Relaxed point defects in LaPZn2N4 (P3121)

Each is one defect in a periodic cell, named by the atoms that it adds and removes. Nearby atoms may have rearranged, and its site needn't be the most stable one. Unless it was free, the lattice is the bulk crystal's, which may come from another functional.

N in place of one La atom (La11N49P12Zn24, charge +2), loosely relaxed in r2SCAN:
96
Lattice="10.2719 0 0 5.136 8.8957 0 0 0 12.6761" pbc="T T T"
La 1.508 2.588 0.016
N 4.07 2.168 0.761
N 9.065 2.188 0.791
N 6.592 6.643 0.836
N 11.76 6.599 0.8
Zn 4.343 4.118 1.109
Zn 9.619 4.095 1.103
Zn 12.091 8.566 1.134
Zn 7.098 8.648 1.159
P 7.147 5.495 1.764
N 8.995 8.632 1.923
N 0.882 1.124 2.022
N 13.982 8.642 2.015
P 4.455 1.256 2.085
P 9.524 1.255 2.074
N 11.449 4.149 2.063
N 6.278 4.234 2.136
P 12.093 5.663 2.129
N 6.101 1.118 2.184
N 3.488 5.493 2.223
N 8.67 5.542 2.167
Zn 7.093 2.695 3.131
Zn 4.144 7.147 3.149
Zn 1.907 2.34 3.233
Zn 9.576 7.271 3.209
N 8.961 2.023 3.43
N 3.865 2.082 3.377
N 11.515 6.493 3.445
N 6.3 7.303 3.616
N 6.822 8.299 3.716
La 9.95 4.415 4.232
La 7.205 0.057 4.291
La 4.665 4.35 4.307
N 6.342 2.408 5.005
N 11.459 2.518 5.05
N 9.022 6.766 5.064
N 14.115 6.788 5.061
Zn 4.325 1.604 5.25
Zn 9.697 1.657 5.314
Zn 12.199 6.193 5.366
Zn 7.22 6.303 5.637
N 8.631 3.347 6.244
P 6.987 3.188 6.317
N 3.494 3.341 6.264
N 11.226 7.797 6.285
N 8.887 0.222 6.42
P 12.118 3.214 6.369
N 6.301 4.712 6.377
P 4.418 7.602 6.401
P 9.583 7.624 6.365
N 6.043 7.708 6.436
N 3.802 0.223 6.496
N 11.46 4.726 6.482
Zn 1.866 0.328 7.145
Zn 9.534 4.74 7.341
Zn 6.977 0.312 7.366
Zn 4.408 4.742 7.364
N 6.609 2.28 7.644
N 1.483 2.264 7.668
N 3.951 6.683 7.689
N 9.165 6.705 7.672
La 4.051 1.845 8.428
La 9.213 1.86 8.439
La 6.587 6.322 8.524
La 11.76 6.302 8.476
N 10.125 4.301 9.248
N 7.547 8.758 9.232
N 5.016 4.321 9.264
N 12.715 8.776 9.251
Zn 6.527 3.006 9.535
Zn 11.657 3.008 9.58
Zn 9.082 7.467 9.555
Zn 14.206 7.463 9.579
N 5.614 1.336 10.469
N 10.756 1.34 10.505
N 8.192 5.798 10.517
N 13.328 5.788 10.509
N 8.169 3.104 10.643
P 4.019 4.443 10.575
P 9.142 4.437 10.57
N 10.756 7.548 10.628
P 6.583 8.894 10.564
P 11.72 8.894 10.559
N 3.05 3.106 10.655
N 5.603 7.555 10.663
Zn 3.942 1.424 11.524
Zn 6.497 5.865 11.519
Zn 9.082 1.44 11.562
Zn 11.674 5.837 11.574
N 2.46 0.102 11.867
N 7.559 0.122 11.887
N 5.007 4.581 11.908
N 10.146 4.572 11.88
La 6.606 2.514 12.62
La 9.293 7.066 12.627
La 14.305 7.04 12.674

N in place of one La atom (La11N49P12Zn24, charge -2, atomic moments summing to 1.5 μB), loosely relaxed in r2SCAN:
96
Lattice="10.2719 0 0 5.136 8.8957 0 0 0 12.6761" pbc="T T T"
La 1.522 2.509 0.044
La 4.066 7.043 0.023
La 9.177 7.088 0.019
N 4.085 2.171 0.759
N 9.068 2.217 0.787
N 6.625 6.602 0.832
N 11.768 6.617 0.799
Zn 4.375 4.126 1.131
Zn 9.625 4.134 1.09
Zn 12.079 8.577 1.125
Zn 7.01 8.53 1.538
N 0.867 1.192 2.04
N 6.34 4.14 2.001
P 7.085 5.565 1.992
N 8.979 8.645 1.959
N 13.962 8.682 1.982
P 4.448 1.268 2.104
P 9.514 1.289 2.082
N 11.492 4.172 2.053
N 8.689 5.512 2.148
P 12.122 5.688 2.129
N 6.096 1.105 2.195
N 3.522 5.553 2.224
Zn 7.083 2.7 3.132
Zn 1.933 2.365 3.237
Zn 4.252 7.241 3.158
Zn 9.532 7.268 3.234
N 8.947 2.032 3.443
N 3.893 2.132 3.376
N 11.518 6.504 3.441
N 6.26 7.568 3.381
N 6.533 6.285 3.476
La 9.933 4.442 4.219
La 7.23 0.064 4.28
La 4.726 4.393 4.283
N 6.35 2.422 5.023
N 11.472 2.544 5.041
N 14.094 6.829 5.043
N 9.054 6.772 5.094
Zn 4.309 1.62 5.235
Zn 9.717 1.676 5.301
Zn 12.199 6.22 5.365
Zn 7.158 6.378 5.452
P 6.988 3.218 6.331
N 3.493 3.373 6.259
N 8.636 3.369 6.253
N 11.244 7.817 6.297
N 8.887 0.257 6.421
P 12.116 3.241 6.359
N 6.319 4.737 6.415
P 4.419 7.634 6.369
P 9.591 7.643 6.374
N 6.044 7.752 6.384
N 3.836 0.255 6.528
N 11.47 4.759 6.492
Zn 1.881 0.356 7.105
Zn 9.528 4.779 7.33
Zn 6.977 0.331 7.37
Zn 4.422 4.766 7.355
N 1.48 2.287 7.659
N 6.618 2.296 7.657
N 3.972 6.716 7.675
N 9.211 6.731 7.706
La 4.042 1.864 8.422
La 9.217 1.887 8.422
La 11.752 6.319 8.481
La 6.621 6.373 8.465
N 10.132 4.306 9.245
N 7.552 8.773 9.224
N 5.007 4.348 9.265
N 12.716 8.777 9.259
Zn 6.519 3.044 9.541
Zn 11.657 3.016 9.591
Zn 9.078 7.502 9.585
Zn 14.22 7.467 9.58
N 10.751 1.343 10.492
N 5.617 1.353 10.464
N 8.188 5.8 10.5
N 13.318 5.806 10.51
P 1.471 0.007 10.569
P 6.583 0.012 10.564
N 8.175 3.117 10.637
P 4.015 4.462 10.58
P 9.154 4.453 10.567
N 3.055 3.12 10.65
N 5.614 7.564 10.657
N 10.746 7.573 10.664
Zn 3.943 1.416 11.535
Zn 9.083 1.448 11.56
Zn 6.513 5.891 11.557
Zn 11.644 5.876 11.589
N 2.447 0.121 11.887
N 7.559 0.141 11.887
N 4.996 4.608 11.905
N 10.152 4.574 11.871
La 6.606 2.565 12.652

N in place of one La atom (La11N49P12Zn24, charge -4), loosely relaxed in r2SCAN:
96
Lattice="10.2719 0 0 5.136 8.8957 0 0 0 12.6761" pbc="T T T"
La 9.089 7.103 0.029
La 1.518 2.418 0.082
La 4.123 7.038 0.073
N 4.09 2.167 0.747
N 9.092 2.209 0.771
N 6.66 6.535 0.776
N 11.788 6.601 0.811
Zn 9.656 4.134 1.072
Zn 12.087 8.558 1.119
Zn 4.426 4.119 1.156
N 6.434 4.03 1.865
Zn 7.004 8.441 1.896
N 9.008 8.647 1.931
N 11.519 4.156 2.05
P 7.082 5.518 1.99
N 13.947 8.693 2
N 0.861 1.197 2.068
P 4.458 1.266 2.093
P 9.512 1.292 2.085
N 8.726 5.517 2.099
P 12.16 5.671 2.136
N 6.101 1.08 2.201
N 3.553 5.571 2.213
Zn 7.058 2.68 3.132
Zn 1.927 2.437 3.234
Zn 9.589 7.248 3.167
Zn 4.433 7.323 3.218
N 8.929 2.048 3.438
N 3.89 2.124 3.364
N 6.441 6.003 3.4
N 11.529 6.477 3.446
N 6.342 7.512 3.457
La 9.841 4.473 4.211
La 7.254 0.027 4.26
La 4.82 4.467 4.286
N 6.345 2.394 5.046
N 11.421 2.569 5.033
N 9.088 6.86 5.06
N 14.074 6.865 5.069
Zn 7.194 7.269 5.129
Zn 4.323 1.658 5.239
Zn 9.667 1.705 5.306
Zn 12.201 6.196 5.356
P 12.083 3.25 6.35
N 3.453 3.363 6.267
N 8.596 3.367 6.276
N 11.262 7.819 6.306
N 8.845 0.278 6.435
P 6.938 3.207 6.371
P 9.619 7.668 6.376
P 14.639 7.651 6.405
N 3.834 0.271 6.543
N 6.226 4.661 6.499
N 11.443 4.767 6.498
N 5.984 7.813 6.527
Zn 1.868 0.384 7.251
Zn 9.513 4.783 7.308
Zn 6.975 0.323 7.375
Zn 4.363 4.756 7.36
N 6.611 2.249 7.69
N 1.443 2.308 7.66
N 3.917 6.71 7.689
N 9.225 6.734 7.686
La 6.641 6.298 8.334
La 4.051 1.884 8.427
La 9.2 1.885 8.429
La 11.749 6.313 8.485
N 10.125 4.299 9.221
N 7.57 8.78 9.205
N 4.98 4.329 9.269
N 12.718 8.756 9.266
Zn 6.506 3.032 9.553
Zn 11.642 3.012 9.601
Zn 14.233 7.444 9.595
Zn 9.064 7.483 9.572
N 5.616 1.334 10.452
N 10.744 1.326 10.467
N 8.187 5.78 10.453
N 13.309 5.796 10.523
P 6.613 8.889 10.544
N 8.18 3.107 10.622
P 9.161 4.446 10.55
P 4.002 4.453 10.591
N 5.633 7.547 10.635
P 11.72 8.89 10.566
N 3.044 3.109 10.653
N 10.744 7.56 10.654
Zn 3.949 1.405 11.527
Zn 6.515 5.864 11.519
Zn 9.09 1.434 11.555
Zn 11.636 5.887 11.611
N 2.456 0.12 11.841
N 10.163 4.552 11.846
N 7.563 0.124 11.885
N 4.992 4.587 11.9
La 6.631 2.533 12.648

N in place of one La atom (La11N49P12Zn24, charge -6), loosely relaxed in r2SCAN:
96
Lattice="10.2719 0 0 5.136 8.8957 0 0 0 12.6761" pbc="T T T"
La 4.059 6.998 0.011
La 1.53 2.583 0.163
La 9.197 7.009 0.154
N 4.118 2.196 0.63
N 9.058 2.165 0.765
N 6.563 6.601 0.776
N 11.751 6.66 0.785
Zn 4.39 4.103 1.145
Zn 9.515 4.103 1.081
Zn 12.107 8.581 1.098
Zn 6.966 8.545 1.233
N 8.961 8.732 1.837
N 6.304 4.114 1.928
N 11.385 4.25 1.934
N 0.847 1.118 2.009
P 4.466 1.346 1.997
N 13.993 8.609 2.007
N 6.109 1.113 2.115
P 9.503 1.239 2.068
N 3.503 5.537 2.107
N 8.569 5.486 2.1
P 6.948 5.625 2.066
P 12.114 5.691 2.098
Zn 7.05 2.682 3.105
Zn 4.503 7.132 3.108
N 3.959 2.287 3.211
N 8.905 1.987 3.4
N 6.293 6.294 3.394
Zn 1.957 1.768 3.527
N 11.626 6.456 3.458
Zn 8.993 7.997 3.622
La 9.913 4.66 4.089
La 12.413 8.855 4.226
La 4.815 4.388 4.265
N 2.543 0.248 4.575
Zn 7.064 7.208 4.921
N 6.359 2.365 5.019
N 11.327 2.771 4.971
N 14.11 6.877 5.015
Zn 4.189 1.498 5.151
N 9.109 6.77 5.182
Zn 9.602 1.819 5.279
Zn 12.268 6.147 5.359
N 3.443 3.333 6.212
P 6.94 3.182 6.349
P 12.067 3.273 6.319
N 8.595 3.357 6.27
N 11.334 7.703 6.336
N 8.852 0.267 6.398
P 14.649 7.637 6.371
Zn 1.968 0.477 6.497
N 6.233 4.638 6.47
P 9.689 7.575 6.48
N 5.981 7.747 6.493
N 11.501 4.787 6.582
N 4.082 0.198 6.802
Zn 4.392 4.712 7.341
Zn 9.54 4.73 7.292
Zn 6.928 0.301 7.361
N 1.441 2.231 7.566
N 6.634 2.23 7.675
N 3.912 6.686 7.652
N 9.286 6.643 7.781
La 6.684 6.37 8.278
La 3.959 1.814 8.399
La 9.213 1.83 8.387
La 11.763 6.283 8.505
N 10.134 4.24 9.236
N 4.98 4.321 9.248
N 12.712 8.74 9.259
N 7.612 8.755 9.314
Zn 6.487 2.999 9.519
Zn 14.241 7.432 9.547
Zn 11.642 2.948 9.574
Zn 9.076 7.461 9.637
N 5.61 1.314 10.456
N 10.754 1.311 10.475
P 9.154 4.412 10.549
N 8.198 5.753 10.485
N 13.314 5.784 10.522
N 8.169 3.082 10.614
P 4.012 4.437 10.569
N 5.611 7.539 10.637
P 6.61 8.871 10.579
P 11.723 8.881 10.569
N 3.026 3.112 10.656
N 10.757 7.548 10.698
Zn 3.904 1.374 11.495
Zn 9.104 1.434 11.543
Zn 6.519 5.887 11.51
Zn 11.629 5.868 11.599
N 2.397 0.107 11.943
N 7.584 0.134 11.872
N 10.148 4.524 11.86
N 5.012 4.583 11.868
La 6.609 2.57 12.629

N in place of one La atom (La11N49P12Zn24, charge +1, atomic moments summing to 0.8 μB), loosely relaxed in r2SCAN:
96
Lattice="10.2719 0 0 5.136 8.8957 0 0 0 12.6761" pbc="T T T"
La 1.508 2.578 0.016
N 4.076 2.166 0.761
N 9.07 2.186 0.794
N 6.59 6.639 0.837
N 11.759 6.598 0.796
Zn 4.342 4.116 1.107
Zn 9.619 4.094 1.107
Zn 12.09 8.563 1.136
Zn 7.1 8.647 1.16
P 7.146 5.49 1.763
N 9.004 8.627 1.916
N 0.884 1.122 2.029
N 13.987 8.636 2.007
P 4.459 1.255 2.088
P 9.525 1.252 2.079
N 6.275 4.232 2.135
N 11.448 4.151 2.059
P 12.091 5.663 2.126
N 6.107 1.116 2.185
N 3.487 5.493 2.219
N 8.667 5.538 2.171
Zn 7.093 2.694 3.133
Zn 4.143 7.142 3.149
Zn 1.915 2.327 3.238
Zn 9.585 7.271 3.21
N 8.96 2.014 3.434
N 3.877 2.083 3.378
N 11.514 6.493 3.441
N 6.304 7.288 3.609
N 6.83 8.282 3.703
La 9.954 4.41 4.239
La 7.226 0.06 4.293
La 4.656 4.346 4.311
N 6.342 2.409 5.006
N 11.46 2.523 5.046
N 9.021 6.775 5.061
N 14.119 6.791 5.056
Zn 4.322 1.6 5.248
Zn 9.705 1.654 5.313
Zn 12.198 6.199 5.364
Zn 7.217 6.306 5.633
N 8.63 3.352 6.246
P 6.987 3.192 6.316
N 3.492 3.345 6.265
N 11.224 7.799 6.285
N 8.884 0.224 6.42
P 12.112 3.219 6.364
N 6.298 4.716 6.372
P 4.418 7.604 6.398
P 9.581 7.625 6.364
N 6.045 7.712 6.439
N 3.805 0.226 6.501
N 11.458 4.735 6.484
Zn 1.863 0.337 7.141
Zn 9.53 4.741 7.347
Zn 6.973 0.315 7.367
Zn 4.41 4.744 7.365
N 6.606 2.283 7.644
N 1.48 2.27 7.666
N 3.95 6.683 7.687
N 9.162 6.705 7.67
La 4.049 1.849 8.434
La 9.214 1.857 8.437
La 6.578 6.341 8.531
La 11.76 6.304 8.481
N 7.552 8.76 9.236
N 5.014 4.319 9.265
N 10.127 4.301 9.253
N 12.714 8.777 9.251
Zn 6.525 3.007 9.536
Zn 11.655 3.008 9.58
Zn 9.08 7.473 9.556
Zn 14.202 7.464 9.579
N 5.615 1.336 10.472
N 10.755 1.342 10.504
N 8.19 5.798 10.516
N 13.327 5.787 10.507
P 1.451 0 10.563
N 8.169 3.105 10.644
P 4.019 4.442 10.576
P 9.143 4.438 10.573
N 10.754 7.549 10.634
P 11.721 8.892 10.558
N 3.05 3.106 10.656
N 5.601 7.557 10.665
Zn 3.941 1.418 11.524
Zn 6.494 5.864 11.514
Zn 9.083 1.438 11.56
Zn 11.673 5.835 11.571
N 2.453 0.11 11.875
N 7.558 0.125 11.888
N 5.007 4.582 11.908
N 10.143 4.572 11.886
La 6.603 2.509 12.621
La 9.288 7.067 12.625
La 14.302 7.036 12.666

N in place of one La atom (La11N49P12Zn24, charge -1, atomic moments summing to 0.7 μB), loosely relaxed in r2SCAN:
96
Lattice="10.2719 0 0 5.136 8.8957 0 0 0 12.6761" pbc="T T T"
La 1.513 2.543 0.038
La 14.328 7.043 0
N 4.077 2.176 0.766
N 9.065 2.21 0.791
N 6.639 6.608 0.802
N 11.77 6.613 0.798
Zn 4.36 4.124 1.131
Zn 9.629 4.122 1.091
Zn 12.075 8.579 1.124
Zn 7.036 8.585 1.328
P 7.122 5.561 1.916
N 8.979 8.64 1.947
N 0.874 1.174 2.033
N 13.968 8.675 1.982
P 4.446 1.265 2.104
P 9.522 1.286 2.082
N 6.312 4.194 2.064
N 11.476 4.168 2.054
P 12.105 5.682 2.129
N 6.098 1.112 2.195
N 3.505 5.534 2.226
N 8.698 5.514 2.157
Zn 7.087 2.713 3.138
Zn 14.397 7.217 3.155
Zn 9.553 7.279 3.235
Zn 1.925 2.319 3.255
N 8.948 2.031 3.44
N 3.891 2.126 3.382
N 11.52 6.513 3.439
N 6.176 7.557 3.363
N 6.622 6.443 3.467
La 9.96 4.431 4.243
La 7.204 0.098 4.301
La 4.685 4.365 4.315
N 6.346 2.436 5.023
N 14.106 6.817 5.047
N 11.468 2.533 5.053
N 9.059 6.762 5.088
Zn 4.301 1.609 5.243
Zn 9.713 1.67 5.301
Zn 12.197 6.221 5.366
Zn 7.191 6.344 5.527
P 6.993 3.216 6.335
N 3.493 3.366 6.27
N 8.636 3.369 6.258
N 11.24 7.816 6.29
N 8.885 0.247 6.416
P 12.112 3.241 6.366
N 6.31 4.733 6.407
P 4.43 7.632 6.373
P 9.588 7.64 6.377
N 6.055 7.747 6.384
N 3.837 0.25 6.539
N 11.468 4.758 6.492
Zn 1.879 0.362 7.098
Zn 9.529 4.773 7.34
Zn 6.978 0.329 7.371
Zn 4.419 4.764 7.367
N 1.485 2.288 7.667
N 6.618 2.295 7.659
N 3.977 6.713 7.675
N 9.196 6.725 7.7
La 4.045 1.852 8.433
La 9.22 1.887 8.429
La 11.749 6.324 8.472
La 6.616 6.379 8.488
N 10.138 4.308 9.25
N 7.558 8.775 9.246
N 5.014 4.343 9.267
N 12.715 8.782 9.257
Zn 6.525 3.039 9.544
Zn 11.66 3.013 9.592
Zn 9.086 7.503 9.576
Zn 14.216 7.475 9.574
N 5.615 1.349 10.471
N 10.755 1.35 10.503
N 8.194 5.803 10.5
N 13.325 5.802 10.503
P 1.465 0.012 10.579
P 6.586 0.011 10.567
N 8.176 3.12 10.644
P 4.02 4.457 10.58
P 9.155 4.453 10.568
N 3.056 3.118 10.658
N 5.611 7.567 10.659
N 10.757 7.566 10.654
Zn 3.941 1.418 11.54
Zn 6.514 5.886 11.539
Zn 9.084 1.451 11.562
Zn 11.663 5.858 11.582
N 2.436 0.125 11.912
N 7.567 0.138 11.888
N 5.002 4.602 11.908
N 10.153 4.58 11.877
La 6.6 2.538 12.646
La 9.232 7.089 12.669

N in place of one La atom (La11N49P12Zn24, charge -3, atomic moments summing to 0.7 μB), loosely relaxed in r2SCAN:
96
Lattice="10.2719 0 0 5.136 8.8957 0 0 0 12.6761" pbc="T T T"
La 4.105 7.032 0.039
La 9.12 7.11 0.015
La 1.518 2.433 0.07
N 4.089 2.161 0.75
N 9.085 2.199 0.781
N 6.666 6.55 0.758
N 11.795 6.601 0.812
Zn 4.406 4.112 1.148
Zn 9.65 4.123 1.081
Zn 12.107 8.558 1.128
Zn 7.005 8.455 1.829
N 6.394 4.061 1.899
P 7.09 5.519 1.936
N 9.002 8.642 1.946
N 13.989 8.671 2.009
N 0.874 1.202 2.073
P 4.461 1.263 2.095
P 9.526 1.288 2.092
N 11.514 4.159 2.055
N 8.708 5.5 2.128
P 12.157 5.672 2.137
N 6.107 1.078 2.2
N 3.552 5.552 2.233
Zn 7.062 2.683 3.126
Zn 1.935 2.435 3.237
Zn 4.367 7.251 3.196
Zn 9.615 7.255 3.177
N 8.93 2.038 3.441
N 3.898 2.123 3.369
N 6.461 6.091 3.376
N 11.535 6.482 3.448
N 6.356 7.491 3.438
La 9.878 4.46 4.22
La 7.249 0.041 4.267
La 4.781 4.421 4.319
N 6.342 2.406 5.036
N 11.429 2.562 5.038
N 9.067 6.861 5.053
N 14.093 6.856 5.065
Zn 4.315 1.634 5.241
Zn 7.168 7.15 5.196
Zn 9.669 1.705 5.312
Zn 12.205 6.203 5.362
N 3.46 3.365 6.262
N 8.601 3.373 6.268
N 11.255 7.822 6.294
N 8.835 0.274 6.428
P 6.944 3.222 6.358
P 12.088 3.248 6.354
P 9.612 7.666 6.375
P 14.638 7.654 6.406
N 3.83 0.266 6.548
N 6.236 4.688 6.466
N 11.447 4.767 6.495
N 5.982 7.824 6.519
Zn 1.869 0.389 7.254
Zn 9.515 4.78 7.317
Zn 6.961 0.331 7.375
Zn 4.373 4.761 7.361
N 1.449 2.312 7.665
N 6.608 2.269 7.678
N 3.915 6.711 7.683
N 9.218 6.73 7.683
La 4.054 1.882 8.434
La 9.2 1.889 8.433
La 6.641 6.306 8.354
La 11.747 6.317 8.488
N 10.127 4.302 9.231
N 7.567 8.78 9.211
N 4.987 4.335 9.267
N 12.713 8.764 9.262
Zn 6.511 3.036 9.55
Zn 11.645 3.015 9.601
Zn 9.069 7.489 9.567
Zn 14.227 7.453 9.583
N 5.621 1.341 10.46
N 10.745 1.33 10.473
N 8.188 5.788 10.456
N 13.311 5.799 10.52
P 6.61 8.892 10.549
N 8.178 3.113 10.629
P 4.004 4.455 10.588
P 9.158 4.452 10.557
N 5.625 7.552 10.631
P 11.721 8.893 10.567
N 3.048 3.11 10.654
N 10.743 7.564 10.657
Zn 3.947 1.403 11.526
Zn 6.511 5.868 11.502
Zn 9.089 1.438 11.557
Zn 11.638 5.883 11.608
N 2.453 0.116 11.851
N 7.567 0.123 11.888
N 4.991 4.593 11.901
N 10.153 4.565 11.86
La 6.624 2.528 12.646

N in place of one La atom (La11N49P12Zn24, charge -5, atomic moments summing to 0.7 μB), loosely relaxed in r2SCAN:
96
Lattice="10.2719 0 0 5.136 8.8957 0 0 0 12.6761" pbc="T T T"
La 4.061 7.003 0.007
La 9.206 7.004 0.13
La 1.525 2.589 0.168
N 4.104 2.196 0.702
N 9.087 2.169 0.773
N 6.563 6.598 0.785
N 11.77 6.658 0.781
Zn 4.403 4.118 1.111
Zn 9.517 4.117 1.084
Zn 12.119 8.579 1.093
Zn 6.971 8.548 1.217
N 8.977 8.7 1.833
N 6.31 4.107 1.925
N 11.395 4.252 1.937
N 0.873 1.116 2.042
P 4.482 1.299 2.036
N 14.011 8.614 2.008
N 6.125 1.098 2.127
P 9.525 1.243 2.079
N 3.517 5.531 2.114
N 8.573 5.501 2.131
P 6.949 5.618 2.069
P 12.128 5.695 2.1
Zn 7.065 2.688 3.099
Zn 4.532 7.158 3.113
N 3.975 2.146 3.327
N 8.921 1.995 3.408
N 6.29 6.272 3.404
N 11.639 6.458 3.458
Zn 8.853 7.794 3.521
Zn 2.003 1.718 3.567
La 9.973 4.614 4.087
La 4.786 4.428 4.238
La 12.425 8.85 4.202
N 7.397 8.873 4.454
N 6.382 2.411 5.013
N 11.373 2.709 5.003
N 14.114 6.892 5.021
Zn 7.034 6.903 5.096
Zn 4.431 1.646 5.223
N 9.103 6.725 5.156
Zn 9.598 1.824 5.293
Zn 12.261 6.173 5.363
N 3.467 3.349 6.229
P 6.955 3.225 6.346
P 12.088 3.28 6.339
N 8.607 3.383 6.279
N 11.298 7.774 6.302
N 8.857 0.276 6.409
Zn 1.878 0.478 6.412
N 6.254 4.693 6.45
P 9.656 7.612 6.405
P 14.635 7.636 6.396
N 3.943 0.246 6.533
N 11.5 4.797 6.564
N 5.962 7.734 6.569
Zn 6.969 0.326 7.344
Zn 4.406 4.731 7.343
Zn 9.533 4.787 7.284
N 1.463 2.249 7.589
N 6.612 2.256 7.654
N 3.862 6.683 7.657
N 9.265 6.735 7.75
La 6.668 6.38 8.347
La 3.938 1.773 8.39
La 9.22 1.859 8.395
La 11.747 6.317 8.495
N 4.977 4.313 9.241
N 10.129 4.274 9.228
N 7.628 8.779 9.318
N 12.707 8.76 9.255
Zn 6.476 2.994 9.518
Zn 14.231 7.441 9.55
Zn 11.642 2.981 9.587
Zn 9.084 7.477 9.648
N 5.6 1.321 10.461
N 10.757 1.327 10.469
P 9.151 4.429 10.547
N 8.2 5.775 10.488
N 13.315 5.783 10.513
N 8.168 3.097 10.609
P 4.011 4.435 10.561
N 5.617 7.552 10.628
P 6.614 8.891 10.581
P 11.723 8.893 10.57
N 3.032 3.106 10.657
N 10.764 7.555 10.7
Zn 3.911 1.392 11.526
Zn 9.111 1.444 11.543
Zn 6.522 5.892 11.524
Zn 11.639 5.865 11.594
N 2.399 0.117 11.946
N 7.588 0.147 11.869
N 10.143 4.536 11.861
N 5.015 4.581 11.86
La 6.618 2.565 12.634

N in place of one Zn atom (La12N49P12Zn23, charge +1), loosely relaxed in r2SCAN:
96
Lattice="10.2719 0 0 5.136 8.8957 0 0 0 12.6761" pbc="T T T"
La 9.256 6.963 0.04
N 4.046 1.534 0.348
N 9.183 2.162 0.782
N 6.602 6.595 0.798
N 11.733 6.623 0.786
Zn 9.498 4.09 1.117
Zn 4.544 4.404 1.122
Zn 12.118 8.575 1.086
Zn 6.875 8.5 1.283
N 6.308 4.171 2.004
N 11.442 4.196 1.998
N 13.99 8.633 2.031
P 4.359 1.066 2.078
N 5.984 1.052 2.078
P 9.536 1.25 2.109
P 6.997 5.677 2.122
P 12.11 5.704 2.108
N 8.807 8.504 2.138
N 0.898 1.067 2.247
N 8.633 5.49 2.206
N 3.481 5.556 2.222
N 3.79 2.127 3.149
Zn 1.887 2.691 3.068
Zn 7.034 2.677 3.051
Zn 4.506 7.161 3.125
Zn 9.631 7.079 3.184
N 8.906 2.032 3.423
N 6.384 6.471 3.435
N 11.519 6.482 3.437
La 4.719 4.428 4.228
La 9.873 4.411 4.238
La 12.443 8.893 4.236
La 2.165 0.019 4.299
N 6.361 2.414 4.979
N 11.53 2.411 4.995
N 14.1 6.86 5.019
N 8.944 6.843 5.054
Zn 9.648 1.725 5.315
Zn 7.065 6.183 5.335
Zn 12.219 6.181 5.335
Zn 4.555 1.773 5.529
N 3.49 3.37 6.241
N 8.638 3.367 6.225
P 1.851 3.193 6.334
P 6.991 3.201 6.306
P 4.439 7.645 6.342
N 6.089 7.825 6.281
N 11.206 7.815 6.256
N 3.739 0.263 6.442
N 8.887 0.258 6.405
N 6.307 4.705 6.41
N 11.445 4.706 6.415
P 9.56 7.648 6.357
Zn 6.969 0.325 7.336
Zn 9.539 4.78 7.316
Zn 1.882 0.346 7.364
Zn 4.409 4.718 7.362
N 1.426 2.276 7.641
N 6.616 2.287 7.62
N 4.082 6.714 7.657
N 9.175 6.744 7.682
La 9.187 1.873 8.418
La 6.646 6.294 8.429
La 11.794 6.348 8.433
La 4.07 1.846 8.79
N 10.113 4.374 9.227
N 12.773 8.731 9.196
N 5.022 4.351 9.281
N 7.605 8.781 9.327
Zn 6.595 3.066 9.488
Zn 11.626 3.121 9.469
Zn 14.279 7.492 9.537
Zn 9.114 7.448 9.591
N 5.803 1.412 10.375
P 1.417 0.031 10.537
P 6.643 0.044 10.502
N 10.794 1.383 10.518
N 8.186 5.82 10.522
N 13.38 5.913 10.507
N 8.209 3.138 10.643
N 2.917 3.282 10.593
P 3.977 4.509 10.557
P 9.16 4.477 10.564
N 10.77 7.614 10.637
N 5.648 7.594 10.718
Zn 11.677 5.94 11.521
Zn 9.098 1.471 11.575
Zn 6.521 5.838 11.591
N 7.615 0.127 11.853
N 4.958 4.543 11.905
N 10.161 4.614 11.883
N 3.506 0.946 11.964
N 2.363 0.235 12.092
La 6.497 2.481 12.503
La 11.79 2.728 12.597
La 14.32 7.122 12.64
